Relaxed surfaces of LiAlP2Se6 (P-31c)

Miller indices refer to the conventional cell with roughly a = 6.2 Å, c = 12.9 Å. A slab's termination, or an adsorbate's site, needn't be the most stable one. Unless it was free, the lattice is the bulk crystal's, which may come from another functional.

A (0001) slab (2 Al, 2 Li, 4 P and 12 Se atoms), relaxed in r2SCAN+rVV10:
20
Lattice="6.282 0 0 -3.141 5.4404 0 0 0 24.11" pbc="T T F"
Se 1.957 0.051 7.018
Se 5.259 1.67 7.018
Se 2.207 3.72 7.018
P 3.141 1.813 7.591
Al 0 0 8.692
Li 0 3.627 8.689
P 3.141 1.813 9.79
Se 4.318 0.047 10.366
Se 1.023 1.678 10.366
Se 4.083 3.716 10.366
Se -0.942 1.724 13.745
Se 2.118 3.763 13.745
Se -1.177 5.394 13.745
P 0 3.627 14.32
Al 0 0 15.418
Li 3.141 1.813 15.421
P 0 3.627 16.519
Se 0.934 1.721 17.092
Se -2.118 3.771 17.092
Se 1.184 5.389 17.092
